Relaxed structures: P4/nmm BiOF(001) on R-3m BaTiF6(10-10)

4 cells of BiOF(001) on 1 of BaTiF6(10-10), with [010] along [0001]; the film is strained by −1.5% and −3.8% in the plane and +3.1% along its normal. The learned potential PET-MAD placed the film on the substrate, for up to three pairs of terminations. DFT then relaxed up to 6 Å on each side of the interface, with the rest of the substrate held and the rest of the film rigid, and the same atoms of each slab alone.

The interface (9 Ba, 24 Bi, 78 F, 24 O and 9 Ti atoms), relaxed in r2SCAN+rVV10:
144
Lattice="7.1765 0 0 0 7.3458 0 0 0 51.84" pbc="T T F"
F 4.718 0.002 6.725
F 7.165 1.252 7.381
F 0.005 6.113 7.382
Ti 6.004 0.004 8.051
Ba 2.388 0.004 8.334
F 4.875 1.337 8.868
F 7.14 3.68 8.892
F 4.883 6.009 8.869
F 2.309 2.408 9.421
F 2.312 4.944 9.424
F 7.057 0.005 9.648
Ti 1.176 3.676 10.245
Ba 4.8 3.675 10.304
F 2.444 0.002 10.969
F 0.134 2.379 11.084
F 0.132 4.972 11.085
F 4.696 1.285 11.694
F 2.383 3.676 11.7
F 4.697 6.062 11.693
Ba 7.161 0.002 12.386
Ti 3.585 0 12.467
F 4.849 3.673 13.076
F 2.457 1.294 13.196
F 2.457 6.052 13.196
F 7.111 2.379 13.823
F 7.111 4.967 13.823
F 4.719 0 13.943
Ba 2.392 3.673 14.57
Ti 5.981 3.673 14.57
F 0.065 0 15.197
F 4.849 2.379 15.317
F 4.849 4.967 15.317
F 2.327 1.294 15.943
F 2.327 6.052 15.943
F 7.111 3.673 16.064
Ti 1.196 0 16.69
Ba 4.784 0 16.69
F 2.457 3.673 17.317
F 0.065 1.294 17.437
F 0.065 6.052 17.437
F 4.719 2.379 18.064
F 4.719 4.967 18.064
F 2.327 0 18.184
Ba 0 3.673 18.811
Ti 3.588 3.673 18.811
F 4.849 0 19.438
F 2.457 2.379 19.558
F 2.457 4.967 19.558
F 7.111 1.294 20.184
F 7.111 6.052 20.184
F 4.719 3.673 20.305
Ti 5.982 0 20.919
Ba 2.396 0 20.956
F 4.859 1.29 21.669
F 0.02 3.672 21.701
F 4.859 6.056 21.669
F 2.267 2.373 22.303
F 2.266 4.972 22.303
F 7.116 0 22.416
Ba 4.785 3.674 23.034
Ti 1.234 3.672 23.158
F 2.508 7.345 23.698
F 0.111 2.399 23.986
F 0.11 4.944 23.986
F 4.678 1.346 24.441
F 4.68 6.002 24.441
F 2.477 3.672 24.492
Ba 0.049 7.345 25.121
Ti 3.587 0 25.239
F 2.443 1.261 25.959
F 2.446 6.082 25.959
F 4.954 0.001 26.524
F 0.141 7.342 27.868
F 3.517 3.674 28.145
F 6.873 3.675 28.057
F 3.216 7.342 28.264
Bi 1.656 1.814 28.899
Bi 5.197 1.884 28.909
Bi 1.659 5.526 28.898
Bi 5.201 5.465 28.909
O 5.22 0.001 30.193
O 6.999 1.831 30.227
O 1.629 3.67 30.244
O 5.211 3.676 30.231
O 7.005 5.507 30.226
O 1.597 7.34 30.242
O 3.421 1.845 30.262
O 3.428 5.503 30.261
Bi 3.43 0.001 31.558
Bi 3.402 3.674 31.593
Bi 7.027 3.671 31.562
Bi 6.983 7.343 31.561
F 5.206 1.807 32.423
F 1.627 1.869 32.423
F 1.622 5.475 32.422
F 5.205 5.532 32.42
F 3.42 3.671 34.404
F 7.009 3.671 34.404
F 3.42 7.344 34.404
F 7.009 7.344 34.404
Bi 1.625 1.835 35.264
Bi 5.213 1.835 35.264
Bi 1.625 5.508 35.264
Bi 5.213 5.508 35.264
O 3.42 1.835 36.614
O 7.009 1.835 36.614
O 1.626 3.671 36.587
O 5.214 3.671 36.587
O 3.42 5.508 36.614
O 7.009 5.508 36.614
O 1.626 7.344 36.587
O 5.214 7.344 36.587
Bi 3.421 3.671 37.937
Bi 7.009 3.671 37.937
Bi 3.421 7.344 37.937
Bi 7.009 7.344 37.937
F 1.626 1.834 38.795
F 5.215 1.834 38.795
F 1.626 5.507 38.795
F 5.215 5.507 38.795
F 3.407 3.665 40.769
F 6.995 3.665 40.769
F 3.407 7.338 40.769
F 6.995 7.338 40.769
Bi 1.602 1.835 41.643
Bi 5.191 1.835 41.643
Bi 1.602 5.508 41.643
Bi 5.191 5.508 41.643
O 3.4 1.834 42.982
O 6.988 1.834 42.982
O 1.604 3.67 42.956
O 5.192 3.67 42.956
O 3.4 5.507 42.982
O 6.988 5.507 42.982
O 1.604 7.343 42.956
O 5.192 7.343 42.956
Bi 3.386 3.662 44.303
Bi 6.974 3.662 44.303
Bi 3.386 7.335 44.303
Bi 6.974 7.335 44.303
F 1.63 1.85 45.109
F 5.218 1.85 45.109
F 1.63 5.523 45.109
F 5.218 5.523 45.109

The strained slab of P4/nmm BiOF(001) alone (24 Bi, 24 F and 24 O atoms), relaxed in r2SCAN+rVV10:
72
Lattice="7.1765 0 0 0 7.3458 0 0 0 30.24" pbc="T T F"
F 3.436 0.13 6.64
F 3.438 3.541 6.64
F 7.024 3.803 6.64
F 7.026 7.214 6.64
Bi 1.668 1.833 7.44
Bi 5.201 1.834 7.441
Bi 1.613 5.507 7.44
Bi 5.256 5.507 7.44
O 3.435 1.834 8.785
O 7.024 1.833 8.78
O 1.642 3.67 8.753
O 5.23 3.671 8.753
O 3.435 5.507 8.78
O 7.024 5.508 8.784
O 1.641 7.343 8.754
O 5.229 7.343 8.754
Bi 7.023 0.016 10.096
Bi 3.435 3.689 10.096
Bi 7.024 3.652 10.095
Bi 3.435 7.325 10.096
F 1.611 1.833 10.952
F 5.264 1.831 10.95
F 1.676 5.506 10.953
F 5.199 5.507 10.952
F 3.452 3.672 12.934
F 7.04 3.672 12.934
F 3.452 7.345 12.934
F 7.04 7.345 12.934
Bi 1.656 1.836 13.794
Bi 5.245 1.836 13.794
Bi 1.656 5.509 13.794
Bi 5.245 5.509 13.794
O 3.451 1.836 15.144
O 7.04 1.836 15.144
O 1.657 3.672 15.117
O 5.246 3.672 15.117
O 3.451 5.509 15.144
O 7.04 5.509 15.144
O 1.657 7.345 15.117
O 5.246 7.345 15.117
Bi 3.452 -0.001 16.467
Bi 7.04 -0.001 16.467
Bi 3.452 3.672 16.467
Bi 7.04 3.672 16.467
F 1.657 1.835 17.324
F 5.246 1.835 17.324
F 1.657 5.508 17.324
F 5.246 5.508 17.324
F 3.438 3.666 19.299
F 7.026 3.666 19.299
F 3.438 7.339 19.299
F 7.026 7.339 19.299
Bi 1.633 1.836 20.173
Bi 5.222 1.836 20.173
Bi 1.633 5.509 20.173
Bi 5.222 5.509 20.173
O 3.431 1.835 21.512
O 7.019 1.835 21.512
O 1.635 3.671 21.485
O 5.223 3.671 21.485
O 3.431 5.508 21.512
O 7.019 5.508 21.512
O 1.635 7.344 21.485
O 5.223 7.344 21.485
Bi 3.417 3.663 22.832
Bi 7.005 3.663 22.832
Bi 3.417 7.336 22.832
Bi 7.005 7.336 22.832
F 1.661 1.851 23.638
F 5.249 1.851 23.638
F 1.661 5.524 23.638
F 5.249 5.524 23.638
